Relaxed surfaces of Zr3Se4 (Cmmm)

Miller indices refer to the conventional cell with roughly a = 7.6 Å, b = 10.8 Å, c = 3.8 Å. A slab's termination, or an adsorbate's site, needn't be the most stable one. Unless it was free, the lattice is the bulk crystal's, which may come from another functional.

A (010) slab (12 Se and 9 Zr atoms), relaxed in r2SCAN with the first 7 atoms held:
21
Lattice="3.7979 0 0 0 7.76 0 0 0 28.4485" pbc="T T F"
Se 0 3.88 12.825
Zr 1.899 1.94 12.961
Zr 1.899 5.82 12.961
Se 0 0 13.096
Se 1.899 1.894 15.623
Zr 0 3.88 15.623
Se 1.899 5.866 15.623
Se 0 0 6.993
Se 0 3.88 7.227
Zr 1.899 1.804 7.764
Zr 1.899 5.956 7.764
Zr 0 0 9.844
Se 1.899 1.956 10.284
Se 1.899 5.804 10.284
Se 0 0 17.909
Se 0 3.88 18.396
Zr 1.899 1.786 18.474
Zr 1.899 5.974 18.474
Zr 0 0 20.605
Se 1.899 1.863 21.107
Se 1.899 5.897 21.107

A (010) slab (24 Se and 18 Zr atoms), relaxed in r2SCAN with the first 20 atoms held:
42
Lattice="3.7979 0 0 0 15.5199 0 0 0 30.9758" pbc="T T F"
Se 1.899 1.894 12.825
Zr 0 3.88 12.825
Se 1.899 5.866 12.825
Se 1.899 9.654 12.825
Zr 0 11.64 12.825
Se 1.899 13.626 12.825
Se 0 0 15.353
Se 0 7.76 15.353
Zr 1.899 1.94 15.488
Zr 1.899 5.82 15.488
Zr 1.899 9.7 15.488
Zr 1.899 13.58 15.488
Se 0 3.88 15.623
Se 0 11.64 15.623
Zr 0 0 18.151
Se 1.899 1.986 18.151
Se 1.899 5.774 18.151
Zr 0 7.76 18.151
Se 1.899 9.746 18.151
Se 1.899 13.534 18.151
Se 1.899 1.831 7.487
Se 1.899 13.677 7.477
Zr 0 15.511 7.897
Se 0 7.763 9.663
Se 0 4.015 9.885
Se 0 11.511 9.889
Zr 1.899 2.202 10.237
Zr 1.899 13.325 10.23
Zr 1.899 5.779 10.341
Zr 1.899 9.746 10.341
Se 0 0.002 10.467
Se 0 3.878 20.509
Zr 1.899 9.654 20.635
Zr 1.899 13.62 20.635
Zr 1.899 1.678 20.739
Zr 1.899 6.075 20.746
Se 0 7.889 21.087
Se 0 15.385 21.091
Se 0 11.637 21.313
Zr 0 3.889 23.078
Se 1.899 2.049 23.489
Se 1.899 5.723 23.499

A (201) slab (16 Se and 12 Zr atoms), relaxed in r2SCAN with the first 14 atoms held:
28
Lattice="7.6051 0 0 0.1473 7.6036 0 0 0 23.2069" pbc="T T F"
Zr 0 0 10.246
Zr 3.803 0 10.246
Se 5.646 1.998 10.246
Zr 0.074 3.802 10.246
Se 2.106 5.606 10.246
Se 5.791 5.68 10.214
Se 1.962 1.924 10.279
Se 3.894 3.819 12.928
Se 0.065 0.064 12.993
Se 3.749 0.137 12.961
Zr 5.782 1.942 12.961
Se 0.21 3.746 12.961
Zr 2.053 5.743 12.961
Zr 5.856 5.743 12.961
Se 3.696 3.625 7.015
Se 7.578 3.788 7.392
Se 3.934 7.503 7.392
Se 7.677 7.529 7.365
Zr 1.851 1.815 7.735
Zr 5.699 1.841 7.725
Zr 1.951 5.662 7.725
Zr 3.905 0.081 15.482
Zr 0.157 3.902 15.482
Zr 4.005 3.928 15.472
Se 5.883 1.955 15.815
Se 2.069 5.844 15.815
Se 5.932 5.818 15.842
Se 2.16 2.119 16.192

A (110) slab (16 Se and 12 Zr atoms), relaxed in r2SCAN with the first 10 atoms held:
28
Lattice="6.5888 0 0 0 7.5959 0 0 0 27.5436" pbc="T T F"
Se 5.419 1.899 12.241
Se 5.419 5.697 12.241
Se 2.261 0 12.284
Se 2.261 3.798 12.284
Zr 1.01 1.899 13.772
Zr 1.01 5.697 13.772
Se 6.347 0 15.26
Se 3.189 1.899 15.302
Se 6.347 3.798 15.26
Se 3.189 5.697 15.302
Zr 5.515 1.899 8.177
Se 4.318 3.995 8.899
Se 4.318 7.399 8.899
Se 1.293 1.899 9.037
Se 1.061 5.697 9.08
Zr 3.53 1.899 10.474
Zr 6.525 0.025 10.581
Zr 6.525 3.773 10.581
Zr 3.3 5.697 10.638
Zr 5.308 1.899 16.906
Zr 2.083 3.823 16.963
Zr 2.083 7.571 16.963
Zr 5.078 5.697 17.07
Se 0.959 1.899 18.464
Se 0.726 5.697 18.506
Se 4.29 0.197 18.645
Se 4.29 3.601 18.645
Zr 3.093 5.697 19.367
